Relaxed surfaces of BeP2N4 (R-3)

Miller indices refer to the conventional cell with roughly a = 12.7 Å, c = 8.3 Å. A slab's termination, or an adsorbate's site, needn't be the most stable one. Unless it was free, the lattice is the bulk crystal's, which may come from another functional.

A (11-20) slab (12 Be, 48 N and 24 P atoms), relaxed in r2SCAN+rVV10:
84
Lattice="7.8334 0 0 2.9591 7.7964 0 0 0 25.1474" pbc="T T F"
P 0.539 0.549 6.446
P 1.404 3.182 6.418
N 1.695 1.628 7.072
N 2.693 4.161 7.12
Be 2.486 5.793 7.138
N 3.758 6.8 7.18
N 6.216 5.897 7.303
N 7.909 3.788 7.431
N 7.072 1.02 7.521
N 8.796 6.382 7.501
N 4.479 1.348 7.637
N 4.944 2.508 7.588
P 7.551 5.286 7.911
P 5.849 0.149 7.978
Be 6.87 2.608 7.985
P 4.95 6.316 8.157
Be 2.699 1.227 8.311
P 3.691 3.71 8.278
N 4.347 4.986 9.042
N 5.319 7.575 9.202
N 3.067 2.598 9.262
N 5.501 0.218 9.568
N 7.44 5.287 9.579
N 6.528 2.745 9.681
P 5.917 1.482 10.539
P 6.958 4.084 10.546
Be 7.893 6.645 10.496
Be 4.217 5.077 10.836
P 5.188 7.673 10.829
P 3.182 2.502 10.867
N 2 1.446 11.28
N 3.935 6.736 11.317
N 4.63 1.956 11.416
N 2.972 4.024 11.391
N 7.082 0.953 11.541
N 8.184 3.661 11.55
N 5.697 4.529 11.505
N 9.214 6.15 11.515
N 6.596 7.146 11.497
Be 8.384 2.015 12.006
P 9.421 4.604 12.025
P 10.362 7.213 12.005
Be 4.845 1.883 13.141
P 5.827 4.482 13.142
P 6.768 7.091 13.123
N 5.046 0.237 13.598
N 6.148 2.945 13.607
N 6.974 5.545 13.632
N 10.492 7.166 13.642
N 0.766 1.942 13.731
N 1.759 4.549 13.651
N 4.42 4.959 13.83
N 5.383 7.671 13.757
N 3.396 2.453 13.867
P 2.214 1.397 14.281
P 3.167 4.021 14.318
Be 4.138 6.618 14.312
P 7.313 2.416 14.609
P 9.23 7.61 14.601
Be 8.296 5.049 14.651
N 6.702 1.153 15.466
N 7.729 3.68 15.58
N 8.749 6.407 15.569
N 2.329 1.3 15.886
N 3.036 4.119 15.946
N 4.009 6.708 16.106
Be 2.697 2.671 16.837
P 1.705 0.189 16.87
P 3.406 5.379 16.99
Be 6.359 1.29 17.162
P 7.381 3.749 17.17
P 8.638 6.408 17.237
N 8.751 2.551 17.511
N 8.286 1.39 17.56
N 6.157 2.879 17.626
N 7.393 5.312 17.646
N 5.321 0.11 17.716
N 9.973 5.798 17.845
N 4.597 4.894 17.968
Be 5.87 5.901 18.009
N 5.662 7.534 18.028
N 3.701 2.27 18.075
P 3.992 0.716 18.73
P 4.857 3.349 18.701

A (10-11) slab (12 Be, 48 N and 24 P atoms), relaxed in r2SCAN+rVV10:
84
Lattice="7.8334 0 0 -2.4371 7.4446 0 0 0 27.6767" pbc="T T F"
N 1.34 2.226 7.019
Be -0.184 2.479 7.09
N 3.9 1.856 7.435
N 0.815 3.7 7.42
N 6.492 1.622 7.689
P 2.455 1.717 8.089
P 5.11 1.993 8.394
P 6.83 0.101 8.467
N 2.478 0.135 8.682
Be 1.459 6.815 8.965
P 1.044 3.81 9.059
N -1.392 5.473 9.204
N 2.244 2.769 9.335
N 5.219 0.449 9.362
N 5.004 3.2 9.47
N 1.592 5.303 9.645
N 0.058 0.476 9.688
P -1.087 6.929 9.723
N -0.234 3.279 9.942
P 6.224 4.146 10.038
Be 3.518 2.966 10.352
Be -0.069 1.794 10.759
P 5.065 0.66 11.04
N 3.674 1.461 11.147
P 2.043 5.214 11.249
N -0.542 6.937 11.308
N 3.305 4.214 11.448
N 6.305 1.505 11.65
N 5.916 4.536 11.614
N 2.535 6.675 11.777
P 2.407 0.874 12.001
N 1.211 1.968 11.955
N 0.812 4.627 12.138
Be -0.674 5.497 12.266
P 4.562 4.311 12.471
P 0.936 3.211 12.967
P 6.101 2.052 13.187
N 4.704 2.896 13.292
N 2.915 0.707 13.546
N 4.365 5.543 13.537
Be 3.034 6.629 13.462
N -0.486 2.949 13.72
N -0.907 5.935 13.956
N 5.962 0.733 14.13
N 2.076 3.342 14.14
Be 3.406 2.256 14.215
N 1.736 5.989 14.385
P 0.339 6.833 14.49
P 5.504 5.674 14.709
P 1.878 4.574 15.206
Be -0.72 3.388 15.411
N 5.629 4.258 15.539
P 6.47 0.567 15.676
N 5.229 6.917 15.722
N 3.905 2.21 15.899
N 0.135 7.38 16.027
N 0.524 4.349 16.063
N 3.135 4.671 16.228
N 6.982 1.948 16.369
P 4.397 3.67 16.428
N 2.766 7.424 16.53
P 3.813 0.78 16.637
Be -1.324 7.091 16.918
Be 2.922 5.918 17.325
P 0.216 4.739 17.639
N -1.159 5.606 17.735
N 0.985 0.965 17.988
P -0.306 1.956 17.953
N 4.848 3.582 18.031
N 1.436 5.685 18.206
N 3.658 0.992 18.315
N 4.196 6.116 18.342
N -0.001 3.412 18.472
P 5.396 5.074 18.618
Be 4.981 2.07 18.712
N 6.4 1.305 18.995
P 2.047 1.34 19.21
P 1.33 6.892 19.283
P 3.985 7.168 19.588
N -0.051 7.263 19.988
N 2.54 7.029 20.241
N 5.625 5.185 20.257
Be -1.209 6.406 20.586
N 5.101 6.659 20.658

A (10-10) slab (18 Be, 72 N and 36 P atoms), relaxed in r2SCAN+rVV10 with the first 48 atoms held:
126
Lattice="8.339 0 0 0 12.6849 0 0 0 25.6396" pbc="T T F"
P 4.869 11.218 10.685
Be 7.645 11.227 10.694
P 2.08 11.269 10.667
P 0.69 7.809 11.293
P 3.479 7.758 11.311
Be 6.253 7.801 11.283
N 6.242 6.07 11.403
Be 2.086 5.231 11.483
P 4.86 5.186 11.46
P 7.649 5.227 11.496
N 3.544 6.136 11.481
N 0.625 6.191 11.493
N 6.184 10.738 11.521
N 0.764 10.776 11.48
N 3.463 10.877 11.461
N 0.764 2.115 11.837
N 6.184 2.098 11.783
N 3.463 2.08 11.934
P 4.869 2.582 12.617
Be 7.645 2.57 12.62
P 2.08 2.572 12.67
N 4.87 4.213 12.773
N 7.65 4.277 12.829
N 3.469 8.408 12.81
N 0.689 8.489 12.783
N 2.09 4.196 12.857
N 6.249 8.472 12.866
P 0.7 10.113 12.969
Be 3.474 10.115 13.02
P 6.25 10.102 13.023
N 7.656 10.604 13.706
N 2.015 10.57 13.803
N 4.935 10.587 13.857
N 4.935 1.947 14.118
N 2.155 6.494 14.146
P 3.47 7.458 14.144
N 7.656 1.808 14.179
N 2.015 1.909 14.16
N 7.575 6.549 14.158
N 4.876 6.615 14.237
Be 0.694 7.454 14.156
P 6.259 7.499 14.179
P 2.089 4.875 14.347
P 7.639 4.927 14.329
Be 4.865 4.884 14.356
Be 3.474 1.458 14.945
P 0.7 1.415 14.973
P 6.25 1.467 14.955
P 7.678 4.604 6.731
P 4.932 4.815 6.732
P 3.672 7.557 6.754
N 7.702 6.429 7.021
N 2.155 6.502 6.97
N 4.884 6.478 7.229
Be 2.139 4.89 7.311
P 0.746 7.066 7.35
Be 6.307 7.163 7.521
N 6.302 4.306 7.637
N 3.567 4.209 7.677
N 0.678 4.301 7.767
N 0.727 8.424 8.113
N 3.611 8.596 8.112
N 6.355 8.64 8.298
Be 2.145 9.004 8.893
P 4.881 9.047 9.014
P 7.804 9.04 8.997
N 0.67 2.104 9.163
P 3.588 3.874 9.237
N 0.004 10.584 9.174
N 1.55 10.552 9.21
N 4.891 10.633 9.219
P 0.702 3.685 9.277
Be 6.274 3.942 9.252
N 4.248 2.185 9.41
N 5.533 2.222 9.386
N 2.164 4.182 9.97
N 4.847 4.494 10.016
N 7.737 4.264 10.142
N 7.726 8.245 10.438
N 2.037 0.22 10.466
N 7.609 0.318 10.482
P 0.706 1.193 10.458
N 2.103 8.13 10.51
N 4.804 8.256 10.485
N 4.903 0.128 10.647
Be 3.5 1.04 10.58
P 6.188 1.05 10.56
N 6.216 12.557 14.993
N 0.677 4.554 15.13
P 4.931 11.635 15.08
Be 7.618 11.645 15.059
N 3.393 4.439 15.201
N 6.315 4.428 15.155
P 2.074 11.492 15.182
N 3.51 12.367 15.158
N 0.742 12.464 15.173
N 3.382 8.421 15.498
N 6.271 8.191 15.624
N 0.616 8.502 15.669
N 6.87 10.5 16.23
N 5.585 10.463 16.253
N 1.23 2.133 16.43
N 6.228 2.052 16.421
Be 4.845 8.743 16.388
P 7.53 8.811 16.403
P 2.078 8.999 16.362
N 2.776 2.101 16.465
N 2.109 10.581 16.476
P 3.315 3.644 16.642
P 6.238 3.638 16.625
Be 0.635 3.68 16.747
N 4.763 4.045 17.341
N 7.508 4.089 17.528
N 2.053 4.261 17.527
N 2.102 8.384 17.873
N 4.817 8.379 18.003
N 7.551 8.476 17.962
Be 4.812 5.522 18.119
P 2.034 5.619 18.289
Be 0.641 7.795 18.329
N 6.235 6.207 18.41
N 3.417 6.256 18.619
N 0.625 6.183 18.669
P 7.447 5.128 18.886
P 6.187 7.87 18.908
P 3.44 8.08 18.909

A (3-1-21) slab (18 Be, 72 N and 36 P atoms), relaxed in r2SCAN+rVV10:
126
Lattice="7.8334 0 0 -0.522 13.3037 0 0 0 26.5659" pbc="T T F"
P 0.558 8.986 6.28
N 1.615 10.054 6.675
N 0.072 8.13 7.664
N 5.225 8.658 7.71
N 2.411 12.327 7.763
P 6.404 7.707 8.017
P 2.033 10.819 8.045
N 2.872 7.323 8.387
N 4.114 1.35 8.499
P 7.445 5.128 8.691
P 3.907 8.552 8.72
N 6.215 6.351 8.78
N 3.249 10.037 8.831
N 5.678 1.21 8.875
Be 1.267 7.574 8.863
P 3.29 0.01 8.959
N 3.424 6.019 9.058
N 0.676 10.827 9.072
Be 4.837 2.532 9.221
N 0.847 6.038 9.354
Be 0.111 12.369 9.443
N 1.788 0.246 9.741
Be 4.854 6.441 9.913
N 3.852 12.646 10.015
N 7.095 4.127 10.05
P 2.196 5.557 10.05
N 4.564 8.084 10.145
P 5.728 0.209 10.189
Be 3.613 11.036 10.307
N 6.475 12.427 10.261
N 1.305 8.543 10.379
Be 0.568 3.298 10.533
N 4.624 3.486 10.489
N 2.071 3.933 10.462
P 0.942 10.123 10.518
P 5.929 4.239 11.155
N 4.893 10.431 11.204
N 2.169 10.976 11.183
P 1.638 0.834 11.276
N 0.371 1.868 11.306
P 3.257 3.246 11.361
N 5.42 5.753 11.431
N 2.347 6.296 11.524
P 4.617 8.865 11.536
N -0.35 10.254 11.497
P 6.245 11.29 11.464
N 2.995 1.667 11.619
N 5.699 1.033 11.65
P 1.926 7.848 11.732
P 6.902 1.887 12.322
N 3.189 8.714 12.324
N 5.832 8.194 12.406
N 0.888 12.977 12.421
Be 4.223 0.902 12.547
N 6.453 3.462 12.51
P 2.021 11.782 12.574
Be 7.293 9.04 12.742
N 3.42 3.974 12.808
P 5.591 6.632 12.806
N 0.748 7.876 12.853
N 6.076 12.053 12.902
N 3.423 12.538 12.932
Be 2.885 5.592 12.991
N 6.848 6.007 13.634
Be -0.448 12.953 13.575
N 4.194 6.492 13.664
N 1.689 10.669 13.713
N 7.373 1.267 13.757
Be 2.978 9.505 13.824
P 4.679 11.913 13.76
Be 6.57 4.339 14.019
P 0.416 6.763 13.992
N 4.339 1.78 14.055
N 1.549 5.568 14.145
P 3.891 3.354 14.244
N 7.082 9.831 14.242
N 4.439 10.351 14.16
P 0.511 10.698 14.833
N -0.036 3.574 14.947
N 5.093 4.209 14.915
P 5.654 9.68 15.03
N 0.09 12.249 15.042
P 4.025 7.255 15.102
N 2.787 8.291 15.069
N 4.85 12.793 15.135
P 7.535 1.995 15.205
N 2.588 3.373 15.26
P 1.322 4.407 15.29
P 4.864 1.002 15.411
N 0.268 7.57 15.383
N 5.378 8.114 15.362
Be 2.391 1.943 16.033
P 1.495 8.422 16.048
N 0.888 1.309 16.104
N 6.169 1.756 16.077
N 1.132 10.002 16.187
N 3.795 6.119 16.305
Be 6.658 7.509 16.259
P 5.064 5.033 16.377
N 5.706 10.461 16.421
N 3.697 1.115 16.516
P 0.241 12.989 16.515
N 6.418 5.9 16.551
Be 5.416 12.104 16.653
N 1.171 4.995 16.825
Be 2.327 6.176 17.123
N 1.59 12.507 17.212
Be 5.956 2.71 17.345
N 1.762 7.719 17.494
N 6.846 12.526 17.508
P 7.503 5.232 17.607
N 5.115 4.032 17.69
N 7.021 8.508 17.735
Be 1.171 10.971 17.703
P 6.364 9.993 17.846
N 4.056 12.194 17.786
P 3.348 0.114 17.875
N 6.679 3.891 18.067
N -0.435 11.222 18.179
P 0.404 7.726 18.52
P 3.867 10.838 18.549
N 0.026 6.218 18.803
N 5.046 9.887 18.856
N 2.365 10.416 18.902
N 0.822 8.492 19.891
P 1.879 9.559 20.286
